Relaxed structures from a DFT study of these cases:
- MoCl5 adsorbed on a full inhibitor layer of phenol (bound by phenol + OH* → C6H5O* + H2O; 3.6 per nm²) on amorphous Al2O3 with 7.2 OH per nm²
- the reaction [C6H5O]* + MoCl5 → Cl* + [C6H5O]MoCl4 at a full inhibitor layer of phenol (bound by phenol + OH* → C6H5O* + H2O; 3.6 per nm²) on amorphous Al2O3 with 7.2 OH per nm²
- the reaction O-H* + MoCl5 → O-MoCl4* + HCl at a full inhibitor layer of phenol (bound by phenol + OH* → C6H5O* + H2O; 3.6 per nm²) on amorphous Al2O3 with 7.2 OH per nm²
- MoCl5 adsorbed on a full inhibitor layer of phenol (bound by phenol + OH* → C6H5O* + H2O; 3.6 per nm²), less one molecule per cell, on amorphous Al2O3 with 7.2 OH per nm²
- the reaction [C6H5O]* + MoCl5 → Cl* + [C6H5O]MoCl4 at a full inhibitor layer of phenol (bound by phenol + OH* → C6H5O* + H2O; 3.6 per nm²), less one molecule per cell, on amorphous Al2O3 with 7.2 OH per nm²
- the reaction O-H* + MoCl5 → O-MoCl4* + HCl at a full inhibitor layer of phenol (bound by phenol + OH* → C6H5O* + H2O; 3.6 per nm²), less one molecule per cell, on amorphous Al2O3 with 7.2 OH per nm²
- the reaction MoCl5 → MoCl4* + Cl* at a full inhibitor layer of phenol (bound by phenol + OH* → C6H5O* + H2O; 3.6 per nm²), less one molecule per cell, on amorphous Al2O3 with 7.2 OH per nm²

They can include metastable forms and reference structures, such as a clean host or a free molecule. Learned potentials proposed many of the starting structures, and made any amorphous part.

A slab (Al36C24Cl4H29MoO61, net moment 1 μB), relaxed in r2SCAN+rVV10 with the first 52 atoms held:
155
Lattice="10.3634 0 0 -0.0736 10.699 0 0 0 32.5" pbc="T T F"
H 0.559 4.656 6
H 9.607 0.713 6.199
H 5.632 10.403 6.731
O 0.467 5.129 6.829
O 9.748 10.666 6.761
H 9.216 6.821 7.071
O 5.081 10.394 7.52
H 5.85 3.325 7.611
H 1.074 0.032 7.696
O 8.667 6.339 7.703
O 9.895 2.857 7.856
O 7.309 9.059 7.923
O 7.394 1.112 8.008
O 5.21 2.731 8.013
O 2.407 3.369 8.13
Al 9.449 4.684 8.081
Al 1.776 5.05 8.104
O 2.843 6.349 8.106
Al 8.641 10.293 8.097
O 1.708 0.529 8.281
Al 1.059 2.227 8.485
Al 5.694 1.061 8.626
O 7.882 4.029 8.639
O 9.609 8.793 8.656
Al 8.473 2.212 8.85
Al 5.698 9.097 8.78
Al 8.071 7.672 8.858
O 3.776 9.044 9.201
Al 3.864 3.176 9.336
O 0.419 4.942 9.326
O 9.387 0.712 9.424
Al 3.141 7.388 9.432
O 4.031 1.361 9.509
O 6.329 7.542 9.528
Al 2.936 10.63 9.5
O 5.972 10.427 9.972
Al 6.879 4.149 10.114
O 0.801 2.328 10.245
O 5.134 4.168 10.174
Al 10.305 8.272 10.16
O 1.593 7.613 10.329
O 9.011 7.104 10.36
O 7.605 2.534 10.503
O 2.728 4.054 10.619
Al 0.226 0.58 10.739
O 4.096 6.629 10.674
Al 0.954 4.024 10.781
O 1.936 10.629 10.955
O 7.274 5.504 11.122
Al 5.875 6.843 11.183
O 9.971 9.604 11.252
Al 4.009 4.947 11.604
Al 8.894 5.919 11.693
Al 5.914 10.138 11.678
O 10.076 4.545 11.963
Al 8.062 1.78 12.064
Al 1.988 7.289 12.077
O 9.804 1.357 12.202
O 6.331 8.422 12.198
O 7.168 0.371 12.455
O 2.479 5.666 12.565
O 5.228 5.953 12.607
O 4.419 10.525 12.645
O 0.276 7.438 12.669
Al 2.523 10.394 12.693
O 4.472 3.572 12.803
Al 10.053 9.137 12.893
O 2.747 8.54 13.084
O 7.585 3.056 13.162
O 2.301 1.404 13.354
O 8.632 5.914 13.494
O 0.852 10.217 13.536
Al 0.343 1.199 13.754
Al 3.501 2.532 13.816
Al 5.998 3.299 13.775
Al 9.716 4.334 13.824
Al 7.059 8.559 13.853
O 8.811 8.594 13.979
Al 5.108 0.112 14.321
Al 2.263 5.401 14.288
Al 5.144 6.168 14.298
O 0.202 2.861 14.416
Al 9.954 7.037 14.442
O 5.053 1.871 14.5
O 0.564 5.517 14.547
O 2.586 3.734 14.781
O 6.496 7.168 14.786
O 6.552 10.017 14.802
O 9.245 0.863 14.905
H 1.652 3.348 14.904
O 6.026 4.723 14.871
O 3.499 6.584 14.87
Al 2.812 8.315 14.945
Al 7.638 5.625 15.051
O 1.001 8.013 15.215
O 3.691 9.948 15.198
O 8.61 4.141 15.316
Al 9.209 2.52 15.733
Al 7.926 10.682 15.789
O 8.863 6.705 15.915
H 0.709 8.687 15.863
H 8.553 7.547 16.288
O 7.69 1.618 16.584
Cl 0.993 10.594 16.645
H 6.11 3.677 16.74
O 8.423 9.366 16.823
H 1.513 6.201 16.868
O 3.072 8.343 16.91
Cl 3.395 1.97 17.156
O 10.2 2.611 17.172
Mo 3.258 10.393 17.199
C 6.366 3.254 17.699
C 2.215 6.244 17.693
Cl 5.503 10.229 17.71
C 7.165 2.119 17.758
C 3.067 7.338 17.843
H 6.762 7.587 17.751
H 8.964 4.784 18.02
C 8.398 8.932 18.108
C 10.11 3.004 18.422
H 1.586 4.38 18.512
C 7.47 7.955 18.486
C 2.222 5.24 18.648
C 9.431 4.184 18.792
H 5.283 4.709 18.817
H 10.046 10.137 18.76
C 5.903 3.825 18.873
H 8.108 0.661 19.025
C 7.483 1.543 18.987
C 3.91 7.412 18.957
H 0.959 1.372 19.115
H 4.597 8.238 19.062
C 9.31 9.403 19.054
C 0.421 2.26 19.417
Cl 2.738 10.201 19.431
C 3.011 5.335 19.786
C 7.428 7.502 19.796
C 3.849 6.432 19.935
C 6.203 3.251 20.103
C 9.427 4.586 20.112
H 6.699 6.747 20.068
C 6.987 2.104 20.153
H 8.929 5.507 20.38
C 9.261 8.941 20.363
H 2.982 4.547 20.529
C 0.399 2.675 20.733
C 8.313 8 20.746
H 4.481 6.524 20.812
H 5.826 3.696 21.017
H 7.233 1.647 21.104
C 10.082 3.839 21.092
H 9.975 9.325 21.082
H 0.922 2.093 21.485
H 8.275 7.646 21.769
H 10.073 4.17 22.123

A slab (Al36C24H30O61), relaxed in r2SCAN+rVV10 with the first 52 atoms held:
151
Lattice="10.3634 0 0 -0.0736 10.699 0 0 0 30" pbc="T T F"
H 0.559 4.656 6
H 9.607 0.713 6.199
H 5.632 10.403 6.731
O 0.467 5.129 6.829
O 9.748 10.666 6.761
H 9.216 6.821 7.071
O 5.081 10.394 7.52
H 5.85 3.325 7.611
H 1.074 0.032 7.696
O 8.667 6.339 7.703
O 9.895 2.857 7.856
O 7.309 9.059 7.923
O 7.394 1.112 8.008
O 5.21 2.731 8.013
O 2.407 3.369 8.13
Al 9.449 4.684 8.081
Al 1.776 5.05 8.104
O 2.843 6.349 8.106
Al 8.641 10.293 8.097
O 1.708 0.529 8.281
Al 1.059 2.227 8.485
Al 5.694 1.061 8.626
O 7.882 4.029 8.639
O 9.609 8.793 8.656
Al 8.473 2.212 8.85
Al 5.698 9.097 8.78
Al 8.071 7.672 8.858
O 3.776 9.044 9.201
Al 3.864 3.176 9.336
O 0.419 4.942 9.326
O 9.387 0.712 9.424
Al 3.141 7.388 9.432
O 4.031 1.361 9.509
O 6.329 7.542 9.528
Al 2.936 10.63 9.5
O 5.972 10.427 9.972
Al 6.879 4.149 10.114
O 0.801 2.328 10.245
O 5.134 4.168 10.174
Al 10.305 8.272 10.16
O 1.593 7.613 10.329
O 9.011 7.104 10.36
O 7.605 2.534 10.503
O 2.728 4.054 10.619
Al 0.226 0.58 10.739
O 4.096 6.629 10.674
Al 0.954 4.024 10.781
O 1.936 10.629 10.955
O 7.274 5.504 11.122
Al 5.875 6.843 11.183
O 9.971 9.604 11.252
Al 4.009 4.947 11.604
Al 5.884 10.123 11.64
Al 8.892 5.921 11.703
O 10.073 4.553 11.959
Al 8.009 1.813 12.088
Al 2.002 7.281 12.085
O 9.733 1.314 12.206
O 6.376 8.45 12.178
O 4.388 10.537 12.508
O 6.893 0.539 12.578
O 2.476 5.652 12.572
O 5.235 5.976 12.615
O 0.297 7.45 12.691
Al 2.55 10.404 12.691
O 4.482 3.608 12.809
Al 10.107 9.149 12.902
O 2.754 8.54 13.075
O 7.599 3.112 13.17
O 2.303 1.449 13.302
O 8.642 5.934 13.511
O 0.893 10.247 13.536
Al 0.383 1.236 13.716
Al 3.508 2.555 13.809
Al 6.008 3.349 13.796
Al 9.715 4.351 13.838
Al 7.087 8.513 13.843
O 8.832 8.64 13.969
Al 5.349 0.226 14.051
Al 2.268 5.405 14.31
Al 5.152 6.159 14.319
O 0.214 2.887 14.375
O 5.068 1.91 14.474
Al 9.976 7.058 14.466
O 0.566 5.525 14.565
O 2.599 3.726 14.822
O 6.52 7.154 14.771
O 6.618 9.975 14.776
H 1.656 3.353 14.909
O 6.045 4.735 14.906
O 3.511 6.571 14.864
Al 2.865 8.343 14.945
O 3.855 10.01 14.927
O 9.419 0.848 14.952
Al 7.656 5.631 15.093
O 1.02 8.05 15.218
O 8.631 4.142 15.345
Al 8.049 10.62 15.657
Al 9.239 2.512 15.772
O 8.866 6.755 15.932
H 3.86 10.194 15.883
H 0.922 8.184 16.175
H 8.551 7.587 16.338
O 7.629 1.503 16.423
O 3.033 8.49 16.73
O 8.395 9.363 16.814
H 5.625 8.048 16.872
H 0.521 10.243 16.951
C 6.499 1.664 17.194
O 10.195 2.527 17.213
H 6.638 3.799 17.295
H 0.071 5.13 17.36
H 6.095 10.24 17.389
C 6.043 2.928 17.539
C 5.775 0.535 17.575
C 5.04 7.574 17.653
C 3.648 7.744 17.662
C 0.097 9.934 17.901
C 9.137 9.497 17.955
C 4.554 0.678 18.224
C 4.811 3.062 18.167
C 9.943 3.272 18.31
C 10.112 4.662 18.283
H 4.446 4.054 18.402
C 4.048 1.945 18.494
H 3.943 10.481 18.518
H 6.742 6.681 18.614
C 5.664 6.812 18.635
C 2.903 7.141 18.681
H 1.827 7.273 18.693
H 3.083 2.065 18.972
H 1.869 10.359 19.016
C 0.843 10.019 19.069
H 7.531 8.839 19.211
C 8.564 9.163 19.181
C 9.836 5.422 19.412
H 9.951 6.501 19.373
H 9.385 1.582 19.505
C 9.513 2.659 19.491
C 4.918 6.225 19.653
C 3.536 6.395 19.666
C 9.321 9.254 20.342
C 0.283 9.675 20.293
H 5.408 5.632 20.415
H 2.938 5.935 20.445
C 9.25 3.429 20.617
C 9.406 4.813 20.586
H 0.871 9.741 21.199
H 8.87 8.991 21.292
H 8.916 2.943 21.526
H 9.195 5.408 21.467

A slab (Al36C18ClH25O60), relaxed in r2SCAN+rVV10 with the first 52 atoms held:
140
Lattice="10.3634 0 0 -0.0736 10.699 0 0 0 32.5" pbc="T T F"
H 0.559 4.656 6
H 9.607 0.713 6.199
H 5.632 10.403 6.731
O 0.467 5.129 6.829
O 9.748 10.666 6.761
H 9.216 6.821 7.071
O 5.081 10.394 7.52
H 5.85 3.325 7.611
H 1.074 0.032 7.696
O 8.667 6.339 7.703
O 9.895 2.857 7.856
O 7.309 9.059 7.923
O 7.394 1.112 8.008
O 5.21 2.731 8.013
O 2.407 3.369 8.13
Al 9.449 4.684 8.081
Al 1.776 5.05 8.104
O 2.843 6.349 8.106
Al 8.641 10.293 8.097
O 1.708 0.529 8.281
Al 1.059 2.227 8.485
Al 5.694 1.061 8.626
O 7.882 4.029 8.639
O 9.609 8.793 8.656
Al 8.473 2.212 8.85
Al 5.698 9.097 8.78
Al 8.071 7.672 8.858
O 3.776 9.044 9.201
Al 3.864 3.176 9.336
O 0.419 4.942 9.326
O 9.387 0.712 9.424
Al 3.141 7.388 9.432
O 4.031 1.361 9.509
O 6.329 7.542 9.528
Al 2.936 10.63 9.5
O 5.972 10.427 9.972
Al 6.879 4.149 10.114
O 0.801 2.328 10.245
O 5.134 4.168 10.174
Al 10.305 8.272 10.16
O 1.593 7.613 10.329
O 9.011 7.104 10.36
O 7.605 2.534 10.503
O 2.728 4.054 10.619
Al 0.226 0.58 10.739
O 4.096 6.629 10.674
Al 0.954 4.024 10.781
O 1.936 10.629 10.955
O 7.274 5.504 11.122
Al 5.875 6.843 11.183
O 9.971 9.604 11.252
Al 4.009 4.947 11.604
Al 5.908 10.106 11.645
Al 8.892 5.948 11.693
Al 8.081 1.694 12.043
O 10.106 4.633 11.964
Al 1.988 7.31 12.1
O 6.325 8.401 12.15
O 9.805 1.313 12.19
O 7.189 0.288 12.441
O 2.474 5.67 12.594
O 5.231 5.944 12.604
O 4.437 10.562 12.552
O 0.299 7.53 12.741
Al 2.552 10.42 12.691
O 4.473 3.569 12.794
Al 10.07 9.241 12.918
O 2.274 1.524 13.135
O 2.775 8.549 13.079
O 7.548 2.756 13.426
O 8.673 6.005 13.496
O 0.922 10.266 13.551
Al 0.466 1.267 13.773
Al 3.436 2.565 13.811
Al 5.917 3.301 13.842
Al 7.049 8.564 13.78
Al 9.853 4.53 13.865
O 8.789 8.712 13.991
Al 5.112 0.169 14.215
O 10.334 2.913 14.196
Al 2.304 5.477 14.337
Al 5.138 6.183 14.298
O 4.974 1.887 14.511
Al 9.967 7.17 14.495
O 0.62 5.646 14.643
O 6.514 7.181 14.715
O 9.266 0.8 14.763
O 6.462 9.967 14.758
O 2.784 3.86 14.876
O 6.047 4.746 14.864
O 3.526 6.654 14.875
O 3.539 10.138 14.922
Al 8.67 2.51 14.954
Al 7.641 5.71 15.05
Al 2.792 8.399 14.982
O 8.621 4.25 15.296
O 0.965 8.157 15.267
H 3.158 0.009 15.605
H 2.279 3.374 15.582
Al 7.952 10.608 15.584
O 8.834 6.823 15.935
Cl 1.845 1.451 16.169
O 7.519 1.594 16.186
H 0.913 8.219 16.235
H 8.502 7.65 16.339
H 5.531 8.126 16.616
O 2.914 8.462 16.774
O 8.216 9.448 16.846
H 0.388 10.116 16.998
C 6.534 1.854 17.13
H 5.796 10.497 17.193
H 7.052 3.918 17.348
C 5.709 0.813 17.544
C 5.075 7.784 17.537
C 6.369 3.131 17.641
C 3.693 7.939 17.718
C 8.909 9.686 18.008
C 10.265 9.993 17.957
C 4.682 1.067 18.442
H 6.931 7.112 18.373
C 5.329 3.377 18.531
C 5.862 7.22 18.533
H 4.045 0.246 18.751
C 4.477 2.353 18.926
H 5.189 4.381 18.913
C 3.133 7.545 18.943
H 2.068 7.678 19.093
C 0.608 10.211 19.133
H 1.661 10.46 19.072
C 8.255 9.607 19.236
H 7.195 9.387 19.262
H 3.661 2.556 19.608
C 5.301 6.829 19.744
C 3.933 7.002 19.939
C 8.974 9.816 20.405
C -0.031 10.115 20.362
H 5.92 6.403 20.524
H 3.481 6.708 20.879
H 0.521 10.28 21.279
H 8.462 9.754 21.358

A molecule (C6Cl4H5MoO, net moment 1 μB), relaxed in r2SCAN+rVV10:
17
C6Cl4H5MoO
O 1.201 -0.723 -0.153
C 0.032 -0.215 0.307
C -1.076 -0.138 -0.533
C -2.255 0.384 -0.026
C -2.324 0.813 1.295
C -1.206 0.724 2.12
C -0.017 0.207 1.634
H -0.997 -0.475 -1.559
H -3.124 0.456 -0.668
H -3.25 1.217 1.683
H -1.26 1.061 3.147
H 0.868 0.126 2.251
Mo 2.378 -0.715 -1.545
Cl 4.472 0.015 -1.191
Cl 3.043 -2.893 -1.1
Cl 1.861 -1.294 -3.655
Cl 1.654 1.449 -2.008

A slab (Al36C18Cl5H26MoO61, net moment 1 μB), relaxed in r2SCAN+rVV10 with the first 52 atoms held:
147
Lattice="10.3634 0 0 -0.0736 10.699 0 0 0 27.5" pbc="T T F"
H 0.559 4.656 6
H 9.607 0.713 6.199
H 5.632 10.403 6.731
O 0.467 5.129 6.829
O 9.748 10.666 6.761
H 9.216 6.821 7.071
O 5.081 10.394 7.52
H 5.85 3.325 7.611
H 1.074 0.032 7.696
O 8.667 6.339 7.703
O 9.895 2.857 7.856
O 7.309 9.059 7.923
O 7.394 1.112 8.008
O 5.21 2.731 8.013
O 2.407 3.369 8.13
Al 9.449 4.684 8.081
Al 1.776 5.05 8.104
O 2.843 6.349 8.106
Al 8.641 10.293 8.097
O 1.708 0.529 8.281
Al 1.059 2.227 8.485
Al 5.694 1.061 8.626
O 7.882 4.029 8.639
O 9.609 8.793 8.656
Al 8.473 2.212 8.85
Al 5.698 9.097 8.78
Al 8.071 7.672 8.858
O 3.776 9.044 9.201
Al 3.864 3.176 9.336
O 0.419 4.942 9.326
O 9.387 0.712 9.424
Al 3.141 7.388 9.432
O 4.031 1.361 9.509
O 6.329 7.542 9.528
Al 2.936 10.63 9.5
O 5.972 10.427 9.972
Al 6.879 4.149 10.114
O 0.801 2.328 10.245
O 5.134 4.168 10.174
Al 10.305 8.272 10.16
O 1.593 7.613 10.329
O 9.011 7.104 10.36
O 7.605 2.534 10.503
O 2.728 4.054 10.619
Al 0.226 0.58 10.739
O 4.096 6.629 10.674
Al 0.954 4.024 10.781
O 1.936 10.629 10.955
O 7.274 5.504 11.122
Al 5.875 6.843 11.183
O 9.971 9.604 11.252
Al 4.009 4.947 11.604
Al 5.885 10.112 11.639
Al 8.888 5.932 11.716
O 10.056 4.546 11.943
Al 8.02 1.811 12.089
Al 2.003 7.276 12.074
O 9.734 1.3 12.209
O 6.376 8.453 12.206
O 4.392 10.542 12.51
O 6.868 0.558 12.588
O 2.489 5.655 12.574
O 5.231 5.981 12.619
O 0.289 7.436 12.646
Al 2.556 10.402 12.676
O 4.513 3.583 12.788
Al 10.113 9.138 12.9
O 2.76 8.54 13.056
O 7.661 3.1 13.21
O 2.317 1.439 13.324
O 8.62 5.932 13.517
O 0.908 10.238 13.517
Al 0.391 1.22 13.718
Al 3.533 2.55 13.801
Al 6.039 3.353 13.789
Al 9.634 4.358 13.822
Al 7.092 8.492 13.888
Al 5.416 0.233 14.021
O 8.835 8.627 13.954
O 0.177 2.887 14.347
Al 2.26 5.413 14.31
Al 5.168 6.154 14.326
Al 9.945 7.019 14.396
O 5.088 1.903 14.491
O 0.553 5.498 14.527
H 1.637 3.353 14.823
O 2.588 3.719 14.792
O 6.494 7.168 14.849
O 6.665 9.994 14.812
O 6.033 4.712 14.897
O 3.512 6.579 14.883
Al 2.845 8.34 14.916
O 3.951 9.926 14.938
O 9.469 0.805 14.977
O 1.004 8.021 15.122
O 8.656 4.16 15.414
Al 7.594 5.621 15.401
Al 9.241 2.505 15.714
Al 8.065 10.649 15.723
O 8.946 6.798 15.915
H 4.003 10.148 15.88
H 0.868 8.206 16.062
O 7.696 1.601 16.348
H 8.653 7.635 16.323
O 2.748 8.521 16.734
H 6.934 1.953 16.825
H 0.006 5.063 16.926
O 8.477 9.424 16.906
H 5.384 8.379 17
O 10.32 2.425 17.136
Cl 6.793 5.812 17.648
C 0.591 4.649 17.737
Cl 5.066 2.958 17.762
C 4.855 8.876 17.807
C 3.446 8.975 17.757
C 0.611 3.236 17.917
C 8.968 9.464 18.174
H 9.275 7.332 18.253
H 8.816 0.888 18.443
H 1.288 6.533 18.464
C 1.296 5.457 18.603
C 9.362 8.269 18.788
H 1.677 9.64 18.785
C 2.759 9.58 18.833
C 5.54 9.367 18.905
C 9.049 10.655 18.899
C 1.364 2.685 18.987
H 6.616 9.255 18.957
H 1.373 1.607 19.1
Mo 6.164 4.127 19.39
Cl 8.342 3.662 19.656
C 2.004 4.904 19.675
C 2.035 3.514 19.856
C 3.464 10.074 19.912
C 4.857 9.972 19.958
C 9.82 8.275 20.099
C 9.506 10.647 20.211
H 2.529 5.549 20.367
Cl 5.341 5.916 20.475
H 10.107 7.336 20.559
H 2.601 3.094 20.678
H 2.93 10.543 20.732
H 9.615 0.883 20.759
C 9.897 9.46 20.822
H 5.404 10.353 20.81
Cl 5.48 2.649 21.023
H 10.244 9.458 21.847

A slab (Al36C18Cl5H26MoO61, net moment 1 μB), relaxed in r2SCAN+rVV10 with the first 52 atoms held:
147
Lattice="10.3634 0 0 -0.0736 10.699 0 0 0 27.5" pbc="T T F"
H 0.559 4.656 6
H 9.607 0.713 6.199
H 5.632 10.403 6.731
O 0.467 5.129 6.829
O 9.748 10.666 6.761
H 9.216 6.821 7.071
O 5.081 10.394 7.52
H 5.85 3.325 7.611
H 1.074 0.032 7.696
O 8.667 6.339 7.703
O 9.895 2.857 7.856
O 7.309 9.059 7.923
O 7.394 1.112 8.008
O 5.21 2.731 8.013
O 2.407 3.369 8.13
Al 9.449 4.684 8.081
Al 1.776 5.05 8.104
O 2.843 6.349 8.106
Al 8.641 10.293 8.097
O 1.708 0.529 8.281
Al 1.059 2.227 8.485
Al 5.694 1.061 8.626
O 7.882 4.029 8.639
O 9.609 8.793 8.656
Al 8.473 2.212 8.85
Al 5.698 9.097 8.78
Al 8.071 7.672 8.858
O 3.776 9.044 9.201
Al 3.864 3.176 9.336
O 0.419 4.942 9.326
O 9.387 0.712 9.424
Al 3.141 7.388 9.432
O 4.031 1.361 9.509
O 6.329 7.542 9.528
Al 2.936 10.63 9.5
O 5.972 10.427 9.972
Al 6.879 4.149 10.114
O 0.801 2.328 10.245
O 5.134 4.168 10.174
Al 10.305 8.272 10.16
O 1.593 7.613 10.329
O 9.011 7.104 10.36
O 7.605 2.534 10.503
O 2.728 4.054 10.619
Al 0.226 0.58 10.739
O 4.096 6.629 10.674
Al 0.954 4.024 10.781
O 1.936 10.629 10.955
O 7.274 5.504 11.122
Al 5.875 6.843 11.183
O 9.971 9.604 11.252
Al 4.009 4.947 11.604
Al 5.885 10.112 11.639
Al 8.889 5.932 11.715
O 10.056 4.545 11.943
Al 8.02 1.812 12.089
Al 2.002 7.276 12.074
O 9.734 1.301 12.209
O 6.374 8.453 12.207
O 4.391 10.543 12.508
O 6.868 0.559 12.587
O 2.49 5.655 12.574
O 5.23 5.981 12.62
O 0.288 7.434 12.644
Al 2.556 10.402 12.675
O 4.514 3.583 12.789
Al 10.113 9.137 12.9
O 2.758 8.54 13.057
O 7.661 3.101 13.211
O 2.316 1.439 13.324
O 8.62 5.93 13.516
O 0.908 10.238 13.517
Al 0.39 1.219 13.718
Al 3.533 2.549 13.801
Al 6.039 3.352 13.791
Al 9.631 4.356 13.821
Al 7.09 8.489 13.889
Al 5.415 0.233 14.019
O 8.833 8.625 13.952
Al 2.259 5.413 14.308
Al 5.166 6.154 14.328
O 0.176 2.886 14.351
Al 9.942 7.017 14.394
O 5.088 1.902 14.492
O 0.552 5.497 14.524
H 1.636 3.353 14.822
O 2.588 3.719 14.79
O 6.663 9.993 14.811
O 6.029 4.711 14.902
O 3.51 6.581 14.886
O 6.494 7.166 14.853
Al 2.839 8.341 14.917
O 3.953 9.924 14.936
O 9.469 0.804 14.977
O 0.998 8.02 15.12
O 8.655 4.16 15.415
Al 7.591 5.619 15.406
Al 9.238 2.503 15.713
Al 8.063 10.648 15.721
O 8.944 6.797 15.914
H 4.007 10.147 15.877
H 0.856 8.223 16.056
O 7.692 1.603 16.341
H 8.651 7.634 16.323
O 2.731 8.542 16.733
H 6.932 1.955 16.821
H 0.038 5.056 16.894
O 8.48 9.425 16.903
H 5.352 8.265 17
O 10.307 2.425 17.147
C 0.624 4.645 17.706
Cl 6.818 5.803 17.663
C 3.454 8.991 17.742
Cl 5.093 2.948 17.804
C 4.854 8.811 17.794
C 0.617 3.234 17.91
H 9.425 7.363 18.198
C 8.99 9.472 18.163
H 1.378 6.525 18.384
H 8.703 0.872 18.478
C 1.36 5.453 18.546
C 9.465 8.294 18.749
H 1.729 9.793 18.745
C 2.806 9.673 18.796
H 6.636 9.114 18.934
C 5.569 9.291 18.878
C 9.003 10.653 18.912
C 1.367 2.686 18.986
H 1.347 1.612 19.122
Mo 6.215 4.121 19.418
C 2.072 4.903 19.616
Cl 8.395 3.663 19.675
C 2.07 3.517 19.827
C 4.925 9.97 19.911
C 3.541 10.16 19.859
C 9.945 8.305 20.053
C 9.484 10.65 20.215
H 2.623 5.548 20.287
Cl 5.412 5.908 20.521
H 10.297 7.377 20.49
H 2.638 3.1 20.65
H 3.04 10.689 20.661
H 9.542 0.876 20.781
C 9.961 9.48 20.796
H 5.495 10.344 20.751
Cl 5.541 2.644 21.058
H -0.036 9.481 21.814

A slab (Al36C18Cl5H26MoO61, net moment 1 μB), relaxed in r2SCAN+rVV10 with the first 52 atoms held:
147
Lattice="10.3634 0 0 -0.0736 10.699 0 0 0 27.5" pbc="T T F"
H 0.559 4.656 6
H 9.607 0.713 6.199
H 5.632 10.403 6.731
O 0.467 5.129 6.829
O 9.748 10.666 6.761
H 9.216 6.821 7.071
O 5.081 10.394 7.52
H 5.85 3.325 7.611
H 1.074 0.032 7.696
O 8.667 6.339 7.703
O 9.895 2.857 7.856
O 7.309 9.059 7.923
O 7.394 1.112 8.008
O 5.21 2.731 8.013
O 2.407 3.369 8.13
Al 9.449 4.684 8.081
Al 1.776 5.05 8.104
O 2.843 6.349 8.106
Al 8.641 10.293 8.097
O 1.708 0.529 8.281
Al 1.059 2.227 8.485
Al 5.694 1.061 8.626
O 7.882 4.029 8.639
O 9.609 8.793 8.656
Al 8.473 2.212 8.85
Al 5.698 9.097 8.78
Al 8.071 7.672 8.858
O 3.776 9.044 9.201
Al 3.864 3.176 9.336
O 0.419 4.942 9.326
O 9.387 0.712 9.424
Al 3.141 7.388 9.432
O 4.031 1.361 9.509
O 6.329 7.542 9.528
Al 2.936 10.63 9.5
O 5.972 10.427 9.972
Al 6.879 4.149 10.114
O 0.801 2.328 10.245
O 5.134 4.168 10.174
Al 10.305 8.272 10.16
O 1.593 7.613 10.329
O 9.011 7.104 10.36
O 7.605 2.534 10.503
O 2.728 4.054 10.619
Al 0.226 0.58 10.739
O 4.096 6.629 10.674
Al 0.954 4.024 10.781
O 1.936 10.629 10.955
O 7.274 5.504 11.122
Al 5.875 6.843 11.183
O 9.971 9.604 11.252
Al 4.009 4.947 11.604
Al 5.885 10.112 11.64
Al 8.889 5.932 11.715
O 10.056 4.545 11.943
Al 8.02 1.812 12.089
Al 2.002 7.276 12.074
O 9.733 1.301 12.208
O 6.374 8.452 12.206
O 4.391 10.542 12.509
O 6.868 0.559 12.587
O 2.489 5.655 12.574
O 5.23 5.981 12.62
O 0.288 7.435 12.644
Al 2.555 10.402 12.675
O 4.513 3.583 12.789
Al 10.113 9.137 12.901
O 2.759 8.541 13.057
O 7.661 3.1 13.211
O 2.316 1.439 13.323
O 8.621 5.932 13.516
O 0.907 10.238 13.517
Al 0.389 1.22 13.717
Al 3.531 2.55 13.801
Al 6.038 3.352 13.79
Al 9.631 4.358 13.822
Al 7.09 8.489 13.887
Al 5.411 0.231 14.022
O 8.833 8.626 13.953
O 0.175 2.886 14.349
Al 2.258 5.413 14.309
Al 5.166 6.154 14.327
Al 9.942 7.016 14.396
O 5.087 1.902 14.492
O 0.552 5.496 14.528
H 1.635 3.353 14.824
O 2.587 3.719 14.792
O 6.661 9.992 14.81
O 6.029 4.71 14.9
O 3.51 6.58 14.883
O 6.494 7.166 14.851
Al 2.841 8.342 14.917
O 3.951 9.927 14.938
O 9.465 0.804 14.973
O 0.997 8.021 15.117
O 8.654 4.16 15.415
Al 7.589 5.619 15.408
Al 9.234 2.503 15.709
Al 8.062 10.647 15.719
O 8.945 6.797 15.916
H 4.008 10.146 15.881
H 0.859 8.215 16.055
O 7.688 1.6 16.34
H 8.651 7.634 16.324
O 2.736 8.53 16.73
H 6.928 1.951 16.821
H -0.004 5.057 16.943
O 8.476 9.426 16.904
H 5.368 8.363 17.008
O 10.304 2.416 17.139
Cl 6.803 5.808 17.654
C 3.436 8.997 17.747
Cl 5.076 2.95 17.774
C 0.573 4.636 17.757
C 4.842 8.881 17.804
C 0.589 3.222 17.929
H 9.319 7.346 18.242
C 8.96 9.47 18.175
H 8.746 0.885 18.457
H 1.268 6.512 18.505
C 1.274 5.435 18.634
C 9.38 8.282 18.784
C 2.755 9.633 18.81
H 1.673 9.707 18.758
C 5.531 9.38 18.897
C 9.003 10.658 18.909
C 1.331 2.661 19.003
H 6.606 9.252 18.954
H 1.332 1.583 19.108
Mo 6.157 4.132 19.403
Cl 8.334 3.676 19.698
C 1.973 4.873 19.707
C 1.999 3.482 19.881
C 4.855 10.011 19.938
C 3.463 10.134 19.884
C 9.829 8.291 20.098
C 9.453 10.653 20.224
H 2.495 5.513 20.406
Cl 5.312 5.929 20.458
H 10.135 7.356 20.555
H 2.558 3.056 20.705
H 2.933 10.622 20.694
H 9.533 0.886 20.778
C 9.872 9.473 20.828
H 5.404 10.397 20.786
Cl 5.462 2.672 21.047
H 10.213 9.473 21.856
